Relaxed structures: Cmc21 Si2N2O(010) on P-4m2 HgCdTe2(001) [zincblende (100)]

2 cells of Si2N2O(010) on 4 of HgCdTe2(001), with [100] along [010]; the film is strained by +3.9% and −5.0% in the plane and −0.4% along its normal. The learned potential PET-MAD placed the film on the substrate, for up to three pairs of terminations. DFT then relaxed up to 6 Å on each side of the interface, with the rest of the substrate held and the rest of the film rigid, and the same atoms of each slab alone.

The interface (16 Cd, 16 Hg, 56 N, 28 O, 56 Si and 32 Te atoms), relaxed in r2SCAN+rVV10:
204
Lattice="0 9.2178 0 -9.2178 0 0 0 0 57.6" pbc="T T F"
Hg 0.001 0.001 7.234
Hg -4.608 4.61 7.234
Te -4.607 1.976 7.341
Te -9.216 6.585 7.341
Te -0.002 2.632 7.352
Te -4.611 7.241 7.352
Cd -6.909 2.296 9.043
Cd -2.306 2.296 9.045
Cd -6.915 6.905 9.045
Cd -2.3 6.905 9.043
Te -6.902 4.601 10.677
Te -2.317 4.601 10.677
Te -6.925 9.21 10.677
Te -2.294 9.21 10.677
Hg -4.609 0 12.324
Hg 0 0 12.324
Hg -4.609 4.609 12.324
Hg 0 4.609 12.324
Te -4.609 2.304 13.97
Te 0 2.304 13.97
Te -4.609 6.913 13.97
Te 0 6.913 13.97
Cd -6.913 2.304 15.602
Cd -2.304 2.304 15.602
Cd -6.913 6.913 15.602
Cd -2.304 6.913 15.602
Te -6.913 0 17.234
Te -2.304 0 17.234
Te -6.913 4.609 17.234
Te -2.304 4.609 17.234
Hg -4.609 0 18.88
Hg 0 0 18.88
Hg -4.609 4.609 18.88
Hg 0 4.609 18.88
Te -4.609 2.304 20.525
Te 0 2.304 20.525
Te -4.609 6.913 20.525
Te 0 6.913 20.525
Cd -6.913 2.304 22.157
Cd -2.304 2.304 22.157
Cd -6.913 6.913 22.157
Cd -2.304 6.913 22.157
Te -6.913 0 23.789
Te -2.304 0 23.789
Te -6.913 4.609 23.789
Te -2.304 4.609 23.789
Hg -4.609 0 25.435
Hg 0 0 25.435
Hg -4.609 4.609 25.435
Hg 0 4.609 25.435
Te -9.187 2.293 27.059
Te -4.579 2.317 27.058
Te -4.697 6.881 27.121
Te -0.089 6.948 27.121
Cd -2.255 2.051 28.737
Cd -6.865 2.562 28.737
Cd -6.979 6.611 28.822
Cd -2.372 7.221 28.823
Hg -3.981 0.025 30.02
Hg -8.589 4.596 30.021
Te -6.742 0.045 30.132
Te -2.132 4.569 30.131
Te -1.037 0.163 30.786
Te -5.645 4.451 30.783
N -4.207 0.299 32.429
N -8.815 4.321 32.428
N -8.909 0.262 32.498
N -4.299 4.359 32.496
Si -7.286 0.685 32.623
Si -2.676 3.934 32.623
Si -2.646 0.743 32.737
Si -7.254 3.876 32.737
O -6.962 2.263 32.861
O -2.353 2.356 32.861
O -4.66 6.932 33.386
O -0.051 6.907 33.386
Si -0.263 5.294 33.63
Si -4.873 8.544 33.63
Si -4.908 5.361 33.736
Si -0.3 8.477 33.737
N -1.937 4.942 33.797
N -6.547 8.896 33.798
N -6.535 4.912 33.904
N -1.928 8.926 33.905
N -8.87 4.949 35.233
N -4.263 8.889 35.234
N -4.226 4.962 35.258
N -8.836 8.876 35.26
Si -7.227 5.341 35.421
Si -2.574 5.329 35.379
Si -7.184 8.509 35.38
Si -2.619 8.496 35.422
O -6.917 6.925 35.714
O -2.308 6.913 35.714
O -4.62 2.317 36.093
O -0.012 2.303 36.093
Si -4.901 0.734 36.422
Si -0.292 0.722 36.428
Si -4.899 3.899 36.427
Si -0.291 3.887 36.422
N -1.94 0.336 36.596
N -6.549 0.354 36.578
N -6.547 4.283 36.595
N -1.938 4.266 36.577
N -8.853 0.343 37.973
N -4.244 0.343 37.973
N -8.85 4.281 37.971
N -4.241 4.281 37.971
Si -7.208 0.726 38.137
Si -2.599 0.726 38.137
Si -7.205 3.894 38.136
Si -2.597 3.894 38.136
O -6.94 2.31 38.463
O -2.331 2.31 38.463
O -4.633 6.918 38.832
O -0.024 6.918 38.832
Si -4.904 5.334 39.157
Si -0.295 5.334 39.157
Si -4.901 8.502 39.157
Si -0.292 8.502 39.157
N -6.55 4.954 39.32
N -1.941 4.954 39.32
N -6.545 8.89 39.322
N -1.936 8.89 39.322
N -8.853 4.952 40.705
N -4.244 4.952 40.705
N -8.85 8.889 40.704
N -4.241 8.889 40.704
Si -7.208 5.334 40.869
Si -2.599 5.334 40.869
Si -7.205 8.503 40.868
Si -2.597 8.503 40.868
O -6.94 6.918 41.195
O -2.331 6.918 41.195
O -4.633 2.309 41.564
O -0.024 2.309 41.564
Si -4.904 0.725 41.89
Si -0.295 0.725 41.89
Si -4.901 3.894 41.889
Si -0.292 3.894 41.889
N -6.55 0.345 42.053
N -1.941 0.345 42.053
N -6.545 4.281 42.055
N -1.936 4.281 42.055
N -8.853 0.343 43.438
N -4.244 0.343 43.438
N -8.85 4.281 43.436
N -4.241 4.281 43.436
Si -7.208 0.726 43.602
Si -2.599 0.726 43.602
Si -7.205 3.894 43.601
Si -2.597 3.894 43.601
O -6.94 2.31 43.928
O -2.331 2.31 43.928
O -4.633 6.918 44.297
O -0.024 6.918 44.297
Si -4.904 5.334 44.622
Si -0.295 5.334 44.622
Si -4.901 8.502 44.622
Si -0.292 8.502 44.622
N -6.55 4.954 44.785
N -1.941 4.954 44.785
N -6.545 8.89 44.787
N -1.936 8.89 44.787
N -8.852 4.954 46.169
N -4.243 4.954 46.169
N -8.851 8.884 46.168
N -4.242 8.884 46.168
Si -7.202 5.328 46.339
Si -2.593 5.328 46.339
Si -7.201 8.511 46.339
Si -2.592 8.511 46.339
O -6.928 6.92 46.672
O -2.319 6.92 46.672
O -9.211 2.31 47.044
O -4.603 2.31 47.044
Si -4.904 0.733 47.344
Si -0.295 0.733 47.344
Si -4.905 3.887 47.344
Si -0.296 3.887 47.344
N -6.551 0.359 47.516
N -1.942 0.359 47.516
N -6.552 4.261 47.515
N -1.943 4.261 47.515
N -8.838 0.282 48.884
N -4.23 0.282 48.884
N -8.838 4.339 48.883
N -4.229 4.339 48.883
Si -7.193 0.701 49.131
Si -2.584 0.701 49.131
Si -7.193 3.921 49.13
Si -2.584 3.921 49.13
O -7.021 2.311 49.367
O -2.412 2.311 49.367
Si -5.128 5.405 49.83
Si -0.519 5.405 49.83
Si -5.128 8.429 49.827
Si -0.519 8.429 49.827
O -9.163 6.918 49.955
O -4.554 6.918 49.955
N -6.592 4.96 50.304
N -1.984 4.96 50.304
N -6.592 8.875 50.301
N -1.983 8.875 50.301

The strained slab of Cmc21 Si2N2O(010) alone (56 N, 28 O and 56 Si atoms), relaxed in r2SCAN+rVV10:
140
Lattice="0 9.2178 0 -9.2178 0 0 0 0 32" pbc="T T F"
N -8.885 0.327 7.059
N -4.276 0.327 7.059
N -8.883 4.298 7.057
N -4.274 4.298 7.056
O -6.869 2.312 7.392
O -2.26 2.312 7.392
Si -7.428 0.796 7.538
Si -2.82 0.796 7.538
Si -7.428 3.828 7.537
Si -2.819 3.828 7.537
O -4.723 6.921 8
O -0.114 6.921 8
Si -4.886 5.313 8.248
Si -0.278 5.313 8.248
Si -4.888 8.528 8.249
Si -0.279 8.528 8.249
N -6.528 4.881 8.499
N -1.919 4.881 8.499
N -6.529 8.959 8.5
N -1.921 8.959 8.5
N -8.85 4.967 9.859
N -4.242 4.967 9.859
N -8.852 8.873 9.86
N -4.243 8.873 9.86
Si -7.205 5.343 10.036
Si -2.596 5.343 10.036
Si -7.207 8.497 10.037
Si -2.598 8.497 10.037
O -6.898 6.92 10.335
O -2.29 6.92 10.335
O -4.616 2.311 10.701
O -0.007 2.311 10.701
Si -4.894 0.721 11.04
Si -0.285 0.721 11.04
Si -4.892 3.902 11.039
Si -0.283 3.902 11.039
N -6.545 0.346 11.212
N -1.936 0.346 11.212
N -6.543 4.275 11.211
N -1.934 4.275 11.211
N -8.849 0.344 12.594
N -4.24 0.344 12.594
N -8.846 4.282 12.593
N -4.237 4.282 12.593
Si -7.204 0.726 12.758
Si -2.595 0.726 12.758
Si -7.201 3.895 12.757
Si -2.592 3.895 12.757
O -6.936 2.311 13.084
O -2.327 2.311 13.084
O -4.629 6.919 13.454
O -0.02 6.919 13.454
Si -4.899 5.335 13.779
Si -0.291 5.335 13.779
Si -4.897 8.503 13.779
Si -0.288 8.503 13.779
N -6.546 4.955 13.942
N -1.937 4.955 13.942
N -6.541 8.891 13.944
N -1.932 8.891 13.944
N -8.849 4.953 15.327
N -4.24 4.953 15.327
N -8.846 8.89 15.325
N -4.237 8.89 15.325
Si -7.204 5.335 15.491
Si -2.595 5.335 15.491
Si -7.201 8.504 15.49
Si -2.592 8.504 15.49
O -6.936 6.919 15.817
O -2.327 6.919 15.817
O -4.629 2.31 16.186
O -0.02 2.31 16.186
Si -4.899 0.726 16.512
Si -0.291 0.726 16.512
Si -4.897 3.894 16.511
Si -0.288 3.894 16.511
N -6.546 0.346 16.674
N -1.937 0.346 16.674
N -6.541 4.282 16.676
N -1.932 4.282 16.676
N -8.849 0.344 18.059
N -4.24 0.344 18.059
N -8.846 4.282 18.058
N -4.237 4.282 18.058
Si -7.204 0.726 18.224
Si -2.595 0.726 18.224
Si -7.201 3.895 18.222
Si -2.592 3.895 18.222
O -6.936 2.311 18.549
O -2.327 2.311 18.549
O -4.629 6.919 18.919
O -0.02 6.919 18.919
Si -4.899 5.335 19.244
Si -0.291 5.335 19.244
Si -4.897 8.503 19.244
Si -0.288 8.503 19.244
N -6.546 4.955 19.407
N -1.937 4.955 19.407
N -6.541 8.891 19.409
N -1.932 8.891 19.409
N -8.848 4.955 20.79
N -4.239 4.955 20.79
N -8.847 8.885 20.79
N -4.238 8.885 20.79
Si -7.198 5.329 20.961
Si -2.589 5.329 20.961
Si -7.197 8.512 20.96
Si -2.588 8.512 20.96
O -6.924 6.921 21.294
O -2.315 6.921 21.294
O -9.207 2.311 21.666
O -4.598 2.311 21.666
Si -4.9 0.734 21.966
Si -0.291 0.734 21.966
Si -4.901 3.888 21.966
Si -0.292 3.888 21.966
N -6.547 0.36 22.138
N -1.938 0.36 22.138
N -6.548 4.262 22.136
N -1.939 4.262 22.136
N -8.834 0.283 23.506
N -4.226 0.283 23.506
N -8.834 4.34 23.504
N -4.225 4.34 23.504
Si -7.189 0.702 23.752
Si -2.58 0.702 23.752
Si -7.189 3.921 23.752
Si -2.58 3.921 23.752
O -7.017 2.312 23.989
O -2.408 2.312 23.989
Si -5.124 8.43 24.448
Si -0.515 8.43 24.448
Si -5.123 5.406 24.452
Si -0.514 5.406 24.452
O -9.159 6.919 24.577
O -4.55 6.919 24.577
N -6.588 4.961 24.926
N -1.98 4.961 24.926
N -6.588 8.876 24.923
N -1.979 8.876 24.923

The interface (16 Cd, 16 Hg, 56 N, 28 O, 56 Si and 32 Te atoms), relaxed in r2SCAN+rVV10:
204
Lattice="0 9.2178 0 -9.2178 0 0 0 0 57.6" pbc="T T F"
Hg 0.001 0.001 6.986
Hg -4.608 4.61 6.986
Te -4.607 1.976 7.094
Te -0.002 2.632 7.104
Te -9.216 6.585 7.094
Te -4.611 7.241 7.104
Cd -6.909 2.296 8.795
Cd -2.306 2.296 8.797
Cd -6.915 6.905 8.797
Cd -2.3 6.905 8.795
Te -6.902 4.601 10.43
Te -2.317 4.601 10.429
Te -6.925 9.21 10.429
Te -2.294 9.21 10.43
Hg -4.609 0 12.076
Hg 0 0 12.076
Hg -4.609 4.609 12.076
Hg 0 4.609 12.076
Te -4.609 2.304 13.722
Te 0 2.304 13.722
Te -4.609 6.913 13.722
Te 0 6.913 13.722
Cd -6.913 2.304 15.354
Cd -2.304 2.304 15.354
Cd -6.913 6.913 15.354
Cd -2.304 6.913 15.354
Te -6.913 0 16.986
Te -2.304 0 16.986
Te -6.913 4.609 16.986
Te -2.304 4.609 16.986
Hg -4.609 0 18.632
Hg 0 0 18.632
Hg -4.609 4.609 18.632
Hg 0 4.609 18.632
Te -4.609 2.304 20.277
Te 0 2.304 20.277
Te -4.609 6.913 20.277
Te 0 6.913 20.277
Cd -6.913 2.304 21.909
Cd -2.304 2.304 21.909
Cd -6.913 6.913 21.909
Cd -2.304 6.913 21.909
Te -6.913 0 23.541
Te -2.304 0 23.541
Te -6.913 4.609 23.541
Te -2.304 4.609 23.541
Hg -4.609 0 25.187
Hg 0 0 25.187
Hg -4.609 4.609 25.187
Hg 0 4.609 25.187
Te -4.983 6.846 26.767
Te -0.376 6.981 26.77
Te -4.18 2.247 26.881
Te -8.788 2.362 26.879
Cd -7.292 6.612 28.399
Cd -2.684 7.212 28.404
Cd -1.773 1.95 28.628
Cd -6.383 2.659 28.63
Te -2.258 4.633 29.694
Te -6.873 9.193 29.69
Hg -8.774 5.152 30.127
Hg -4.169 8.672 30.125
Te -5.718 4.806 30.627
Te -1.105 9.02 30.628
O -6.836 2.221 31.907
O -2.229 2.382 31.907
Si -7.348 0.692 32.106
Si -2.74 3.912 32.107
N -4.276 0.477 32.217
N -8.884 4.124 32.219
N -8.993 0.468 32.264
Si -2.687 0.872 32.293
Si -7.294 3.73 32.294
N -4.384 4.137 32.265
N -6.617 0.18 33.556
N -2.007 4.422 33.557
Si -4.979 0.678 33.746
Si -0.369 3.924 33.747
N -2.009 0.387 33.761
N -6.617 4.215 33.762
Si -0.363 0.78 33.864
Si -4.97 3.822 33.864
O -4.784 2.243 34.264
O -0.177 2.358 34.265
O -6.993 6.879 34.51
O -2.384 6.94 34.511
Si -2.676 5.367 34.831
Si -7.286 8.452 34.83
Si -7.295 5.319 34.873
Si -2.688 8.501 34.872
N -4.31 4.939 35
N -8.947 4.97 34.978
N -4.339 8.85 34.977
N -8.92 8.88 34.999
N -2.018 4.939 36.368
N -6.628 4.966 36.412
N -6.63 8.879 36.368
N -2.022 8.853 36.412
Si -0.371 5.325 36.537
Si -4.982 8.496 36.537
Si -4.976 5.334 36.552
Si -0.368 8.487 36.551
O -4.693 6.915 36.878
O -0.085 6.907 36.878
O -7.008 2.3 37.236
O -2.399 2.3 37.236
Si -7.288 0.716 37.566
Si -2.679 0.716 37.566
Si -7.286 3.884 37.565
Si -2.677 3.884 37.565
N -8.934 0.336 37.728
N -4.325 0.336 37.728
N -8.93 4.272 37.731
N -4.321 4.272 37.731
N -6.629 0.334 39.114
N -2.02 0.334 39.114
N -6.626 4.271 39.112
N -2.017 4.271 39.112
Si -4.983 0.716 39.278
Si -0.374 0.716 39.278
Si -4.981 3.885 39.277
Si -0.372 3.885 39.277
O -4.716 2.3 39.603
O -0.107 2.3 39.603
O -7.017 6.909 39.973
O -2.408 6.909 39.973
Si -7.288 5.325 40.298
Si -2.679 5.325 40.298
Si -7.286 8.493 40.298
Si -2.677 8.493 40.298
N -8.934 4.945 40.461
N -4.325 4.945 40.461
N -8.93 8.88 40.463
N -4.321 8.88 40.463
N -6.629 4.943 41.846
N -2.02 4.943 41.846
N -6.626 8.88 41.844
N -2.017 8.88 41.844
Si -4.983 5.325 42.01
Si -0.374 5.325 42.01
Si -4.981 8.494 42.009
Si -0.372 8.494 42.009
O -4.716 6.909 42.336
O -0.107 6.909 42.336
O -7.017 2.3 42.705
O -2.408 2.3 42.705
Si -7.288 0.716 43.031
Si -2.679 0.716 43.031
Si -7.286 3.884 43.03
Si -2.677 3.884 43.03
N -8.934 0.336 43.193
N -4.325 0.336 43.193
N -8.93 4.272 43.196
N -4.321 4.272 43.196
N -6.629 0.334 44.578
N -2.02 0.334 44.578
N -6.626 4.271 44.577
N -2.017 4.271 44.577
Si -4.983 0.716 44.743
Si -0.374 0.716 44.743
Si -4.981 3.885 44.742
Si -0.372 3.885 44.742
O -4.716 2.3 45.068
O -0.107 2.3 45.068
O -7.004 6.911 45.422
O -2.395 6.911 45.422
Si -7.283 5.33 45.759
Si -2.674 5.33 45.759
Si -7.284 8.491 45.76
Si -2.675 8.491 45.76
N -8.932 4.954 45.914
N -4.323 4.954 45.914
N -8.933 8.864 45.913
N -4.324 8.864 45.913
N -6.628 4.964 47.313
N -2.019 4.964 47.313
N -6.629 8.857 47.312
N -2.02 8.857 47.312
Si -4.988 5.349 47.449
Si -0.379 5.349 47.449
Si -4.989 8.47 47.448
Si -0.38 8.47 47.448
O -4.675 6.91 47.791
O -0.067 6.91 47.791
O -7.109 2.302 47.947
O -2.5 2.302 47.947
Si -7.254 0.738 48.497
Si -2.645 0.738 48.497
Si -7.254 3.865 48.497
Si -2.645 3.865 48.497
N -8.906 0.309 48.632
N -4.297 0.309 48.632
N -8.905 4.295 48.633
N -4.297 4.295 48.633
Si -5.115 0.941 49.932
Si -0.506 0.941 49.932
Si -5.117 3.661 49.931
Si -0.509 3.661 49.931
N -6.66 0.554 50.063
N -2.051 0.554 50.063
N -6.662 4.045 50.065
N -2.053 4.045 50.065
O -9.067 2.301 50.549
O -4.458 2.301 50.549

The strained slab of Cmc21 Si2N2O(010) alone (56 N, 28 O and 56 Si atoms), relaxed in r2SCAN+rVV10:
140
Lattice="0 9.2178 0 -9.2178 0 0 0 0 32" pbc="T T F"
O -6.735 2.301 6.607
O -2.126 2.301 6.607
N -8.935 0.555 7.078
N -4.326 0.555 7.078
N -8.934 4.048 7.078
N -4.325 4.048 7.078
Si -7.391 0.938 7.214
Si -2.782 0.938 7.214
Si -7.389 3.666 7.214
Si -2.78 3.666 7.214
N -6.569 0.297 8.509
N -1.96 0.297 8.509
N -6.567 4.307 8.508
N -1.958 4.307 8.508
Si -4.918 0.739 8.646
Si -0.309 0.739 8.646
Si -4.917 3.865 8.646
Si -0.308 3.865 8.646
O -4.801 2.302 9.195
O -0.192 2.302 9.195
O -6.939 6.911 9.355
O -2.33 6.911 9.355
Si -7.255 5.351 9.701
Si -2.646 5.351 9.701
Si -7.256 8.47 9.701
Si -2.647 8.47 9.701
N -8.894 4.963 9.835
N -4.285 4.963 9.835
N -8.896 8.858 9.835
N -4.287 8.858 9.835
N -6.589 4.95 11.233
N -1.98 4.95 11.233
N -6.592 8.869 11.234
N -1.983 8.869 11.234
Si -4.939 5.33 11.39
Si -0.331 5.33 11.39
Si -4.941 8.492 11.39
Si -0.332 8.492 11.39
O -4.66 6.911 11.73
O -0.051 6.911 11.73
O -6.972 2.301 12.083
O -2.364 2.301 12.083
Si -7.251 0.716 12.411
Si -2.642 0.716 12.411
Si -7.249 3.885 12.411
Si -2.64 3.885 12.411
N -8.897 0.336 12.574
N -4.288 0.336 12.574
N -8.893 4.272 12.576
N -4.284 4.272 12.576
N -6.592 0.334 13.959
N -1.983 0.334 13.959
N -6.589 4.272 13.957
N -1.98 4.272 13.957
Si -4.946 0.717 14.123
Si -0.338 0.717 14.123
Si -4.944 3.885 14.122
Si -0.335 3.885 14.122
O -4.679 2.301 14.449
O -0.07 2.301 14.449
O -6.981 6.909 14.818
O -2.372 6.909 14.818
Si -7.251 5.325 15.144
Si -2.642 5.325 15.144
Si -7.249 8.494 15.143
Si -2.64 8.494 15.143
N -8.897 4.945 15.306
N -4.288 4.945 15.306
N -8.893 8.881 15.309
N -4.284 8.881 15.309
N -6.592 4.943 16.691
N -1.983 4.943 16.691
N -6.589 8.881 16.69
N -1.98 8.881 16.69
Si -4.946 5.325 16.856
Si -0.338 5.325 16.856
Si -4.944 8.494 16.855
Si -0.335 8.494 16.855
O -4.679 6.91 17.181
O -0.07 6.91 17.181
O -6.981 2.3 17.551
O -2.372 2.3 17.551
Si -7.251 0.716 17.876
Si -2.642 0.716 17.876
Si -7.249 3.885 17.876
Si -2.64 3.885 17.876
N -8.897 0.336 18.039
N -4.288 0.336 18.039
N -8.893 4.272 18.041
N -4.284 4.272 18.041
N -6.592 0.334 19.424
N -1.983 0.334 19.424
N -6.589 4.272 19.422
N -1.98 4.272 19.422
Si -4.946 0.717 19.588
Si -0.338 0.717 19.588
Si -4.944 3.885 19.587
Si -0.335 3.885 19.587
O -4.679 2.301 19.914
O -0.07 2.301 19.914
O -6.967 6.912 20.268
O -2.358 6.912 20.268
Si -7.246 5.331 20.605
Si -2.637 5.331 20.605
Si -7.247 8.491 20.605
Si -2.639 8.491 20.605
N -8.895 4.954 20.76
N -4.286 4.954 20.76
N -8.896 8.864 20.759
N -4.288 8.864 20.759
N -6.591 4.965 22.158
N -1.982 4.965 22.158
N -6.592 8.858 22.158
N -1.983 8.858 22.158
Si -4.951 5.35 22.294
Si -0.342 5.35 22.294
Si -4.952 8.47 22.294
Si -0.343 8.47 22.294
O -4.639 6.91 22.636
O -0.03 6.91 22.636
O -7.072 2.302 22.793
O -2.463 2.302 22.793
Si -7.217 0.738 23.343
Si -2.608 0.738 23.343
Si -7.218 3.865 23.343
Si -2.609 3.865 23.343
N -8.869 0.309 23.477
N -4.26 0.309 23.477
N -8.869 4.295 23.479
N -4.26 4.295 23.479
Si -5.079 0.941 24.778
Si -0.47 0.941 24.778
Si -5.081 3.662 24.776
Si -0.472 3.662 24.776
N -6.623 0.555 24.909
N -2.014 0.555 24.909
N -6.625 4.046 24.91
N -2.016 4.046 24.91
O -9.03 2.302 25.395
O -4.421 2.302 25.395
